Relaxed structures from a DFT study of the gas-phase reaction HfI4 + Si(CH3)(OSiH3)3 → Hf(CH3)I3 + SiI(OSiH3)3; second reactant: a molecular model of a methyl, surface modeled: a low-k organosilicate

They can include metastable forms and fragments. Learned potentials proposed many of the starting structures.

The reactants' complex (1 C, 12 H, 1 Hf, 4 I, 3 O and 4 Si atoms, singlet), relaxed in ωB97X-D3(BJ):
25
pbc="F F F"
Hf 1.527 -0.721 -2.036
I -0.48 -2.568 -2.206
I 1.69 -0.387 -4.681
I 2.44 1.793 -1.473
I 3.595 -2.213 -1.334
C -1.066 1.042 -1.786
H -0.895 2.126 -1.847
H -2.119 0.819 -2.019
H -0.507 0.598 -2.627
Si -0.757 0.475 -0.048
O 0.649 -0.472 0.005
Si 1.35 -1.095 1.421
H 2.685 -0.488 1.57
H 1.402 -2.562 1.295
H 0.441 -0.679 2.514
O -0.537 1.718 0.945
Si 0.494 2.775 1.674
H 0.757 3.927 0.784
H -0.166 3.238 2.918
H 1.758 2.076 2.012
O -1.965 -0.427 0.507
Si -2.462 -1.922 0.985
H -1.278 -2.771 1.264
H -3.305 -2.533 -0.065
H -3.248 -1.749 2.23
